Relaxed structures: P21/c Ba2Bi2O5(10-1) on Fm-3m SnTe(111)

1 cell of Ba2Bi2O5(10-1) on 4 of SnTe(111), with [010] along [11-2]; the film is strained by +4.0% and +2.9% in the plane and −2.7% along its normal. The learned potential PET-MAD placed the film on the substrate, for up to three pairs of terminations. DFT then relaxed up to 6 Å on each side of the interface, with the rest of the substrate held and the rest of the film rigid, and the same atoms of each slab alone.

The interface (16 Ba, 16 Bi, 40 O, 28 Sn and 28 Te atoms), relaxed in r2SCAN+rVV10:
128
Lattice="-6.7216 -3.8807 0 4.4811 -7.7615 0 0 0 60.48" pbc="T T F"
Sn -0.058 -5.209 7.652
Sn -2.298 -1.329 7.652
Te 2.212 -6.482 9.123
Te -0.029 -2.602 9.123
Te 0.041 -10.313 9.183
Te -2.199 -6.432 9.183
Sn -0.054 -7.785 10.871
Sn -2.295 -3.905 10.871
Sn 2.211 -3.907 11.179
Sn -0.03 -0.026 11.179
Te -2.263 -9.066 12.841
Te -4.503 -5.185 12.841
Te 2.277 -9.029 12.908
Te 0.037 -5.148 12.908
Sn -2.241 -6.468 14.714
Sn 2.24 -6.468 14.714
Sn -4.481 -2.587 14.714
Sn 0 -2.587 14.714
Te 0 -7.762 16.544
Te -2.24 -3.881 16.544
Te 2.241 -3.881 16.544
Te 0 0 16.544
Sn -2.241 -9.055 18.373
Sn -4.481 -5.174 18.373
Sn 0 -5.174 18.373
Sn -2.24 -1.294 18.373
Te -2.241 -6.468 20.202
Te 2.24 -6.468 20.202
Te -4.481 -2.587 20.202
Te 0 -2.587 20.202
Sn 0 -7.762 22.032
Sn -2.24 -3.881 22.032
Sn 2.241 -3.881 22.032
Sn 0 0 22.032
Te -2.241 -9.055 23.861
Te -4.481 -5.174 23.861
Te 0 -5.174 23.861
Te -2.24 -1.294 23.861
Sn -2.241 -6.468 25.691
Sn 2.24 -6.468 25.691
Sn -4.481 -2.587 25.691
Sn 0 -2.587 25.691
Te 0.026 -7.756 27.52
Te -2.261 -3.868 27.519
Te 2.233 -3.901 27.497
Te -0.021 -0.027 27.528
Sn -2.211 -9.048 29.121
Sn -4.465 -5.13 29.31
Sn 2.202 -9.043 29.456
Sn 0.078 -5.148 29.473
Te 2.346 -6.323 31.13
Te -2.204 -6.526 31.174
Te -4.581 -2.656 31.159
Te -0.022 -2.629 31.276
Sn -2.367 -3.953 32.41
Sn 0.961 -7.484 33.388
Ba -4.152 -7.752 33.889
O 2.846 -7.64 34.442
O 0.677 -5.759 34.639
Bi -1.182 -1.882 34.814
O -4.957 -5.594 35.038
Ba -0.949 -10.684 35.419
Bi -1.282 -5.49 35.434
O -1.841 -7.487 35.479
O -3.008 -2.122 35.793
O -0.446 -1.39 36.819
Ba 1.581 -7.317 36.894
Bi -5.295 -6.277 37.029
O -2.912 -9.885 37.158
O -0.509 -5.3 37.402
Bi -2.27 -8.072 37.883
O -4.455 -4.661 37.976
O -0.37 -8.894 38.148
Ba -2.414 -3.065 38.214
Ba -2.045 -11.363 39.27
O 0.377 -2.823 39.284
O 2.259 -8.509 39.515
Bi 0.427 -4.879 39.513
O -2.95 -8.593 39.954
Bi 0.385 -8.43 40.394
O -1.445 -4.796 40.395
Ba -3.848 -5.869 40.626
O -4.115 -2.753 40.643
O 1.277 -4.309 41.731
Ba -1.301 -2.511 41.757
Bi 3.083 -5.347 41.981
O -5.901 -4.844 41.989
O 1.264 -8.151 42.427
O -2.765 -7.564 42.864
Bi -5.022 -3.184 42.873
Ba -0.639 -6.024 43.095
O -3.219 -4.23 43.12
Ba -4.816 -6.54 44.223
O 2.178 -5.786 44.201
Bi 2.154 -7.871 44.455
O -0.494 -3.739 44.457
O -5.703 -3.823 44.895
O 0.282 -7.788 45.337
Bi -2.369 -3.661 45.336
Ba -2.121 -8.861 45.568
O -2.388 -5.745 45.584
O 3.005 -7.301 46.672
Ba 0.426 -5.503 46.699
O -4.174 -7.836 46.931
Bi 0.33 -0.577 46.923
O -1.489 -3.381 47.368
O -1.037 -10.556 47.806
Bi -3.295 -6.175 47.814
Ba 1.088 -9.015 48.036
O -1.492 -7.221 48.061
Ba -3.075 -9.497 49.139
O -0.556 -0.975 49.165
O 1.239 -6.705 49.419
Bi -0.59 -3.056 49.412
O -4.128 -7.022 49.82
Bi -0.64 -6.512 50.297
O -2.462 -2.929 50.286
O -0.796 -8.625 50.504
Ba -4.95 -3.976 50.583
Ba 2.252 -8.126 51.609
O 0.188 -2.682 51.679
O -2.397 -10.476 51.751
Bi -4.58 -7.302 51.855
O 0.038 -6.712 52.288
O -3.706 -5.532 52.326
Bi -1.165 -8.954 52.631
O 0.605 -9.994 52.773
Ba -1.967 -3.942 52.795

The strained slab of P21/c Ba2Bi2O5(10-1) alone (16 Ba, 16 Bi and 40 O atoms), relaxed in r2SCAN+rVV10:
72
Lattice="-6.7216 -3.8807 0 4.4811 -7.7615 0 0 0 32" pbc="T T F"
Ba -3.647 -8.691 6.886
O 3.607 -7.315 6.886
Bi -0.859 -1.608 7.031
O 0.81 -5.53 7.312
O -5.042 -5.581 7.382
Bi -1.152 -5.422 7.812
O -2.796 -1.933 7.905
O -1.462 -7.484 7.977
Ba -0.677 -10.722 8.066
Ba 1.547 -7.389 9.077
O -0.394 -1.462 9.163
O -3.023 -9.634 9.389
Bi -5.223 -6.284 9.36
O -0.651 -5.141 9.831
Bi -2.174 -7.965 10.268
O -4.43 -4.582 10.253
O -0.362 -8.995 10.485
Ba -2.299 -3.019 10.524
Ba -2.035 -11.311 11.592
O 0.443 -2.791 11.642
O 2.298 -8.485 11.854
Bi 0.465 -4.855 11.852
O -2.911 -8.569 12.292
Bi 0.423 -8.406 12.733
O -1.407 -4.772 12.734
Ba -3.809 -5.845 12.965
O -4.077 -2.729 12.982
O 1.316 -4.285 14.069
Ba -1.263 -2.487 14.096
Bi -3.6 -9.204 14.32
O -5.862 -4.82 14.328
O 1.303 -8.126 14.765
O -2.726 -7.54 15.203
Bi -4.983 -3.159 15.211
Ba -0.601 -5.999 15.433
O -3.181 -4.205 15.459
O 2.217 -5.762 16.539
Ba -4.778 -6.515 16.561
Bi 2.193 -7.846 16.793
O -0.456 -3.715 16.795
O -5.665 -3.799 17.234
O 0.321 -7.764 17.675
Bi -2.331 -3.636 17.674
Ba -2.082 -8.837 17.906
O -2.349 -5.721 17.923
O 3.043 -7.277 19.011
Ba 0.465 -5.479 19.037
O -4.135 -7.811 19.269
Bi -6.353 -4.434 19.261
O -1.451 -3.357 19.707
O -0.999 -10.532 20.144
Bi -3.256 -6.151 20.152
Ba 1.127 -8.991 20.375
O -1.454 -7.197 20.4
Ba -3.036 -9.473 21.477
O -0.518 -0.95 21.504
O 1.278 -6.68 21.757
Bi -0.552 -3.031 21.75
O -4.09 -6.998 22.159
Bi -0.602 -6.488 22.636
O -2.423 -2.905 22.625
O -0.758 -8.601 22.842
Ba -4.912 -3.952 22.922
Ba 2.29 -8.102 23.947
O 0.227 -2.658 24.018
O -2.359 -10.452 24.089
Bi -4.542 -7.277 24.194
O 0.076 -6.688 24.627
O -3.668 -5.508 24.664
Bi -1.126 -8.929 24.97
O 0.644 -9.969 25.111
Ba -1.928 -3.918 25.134
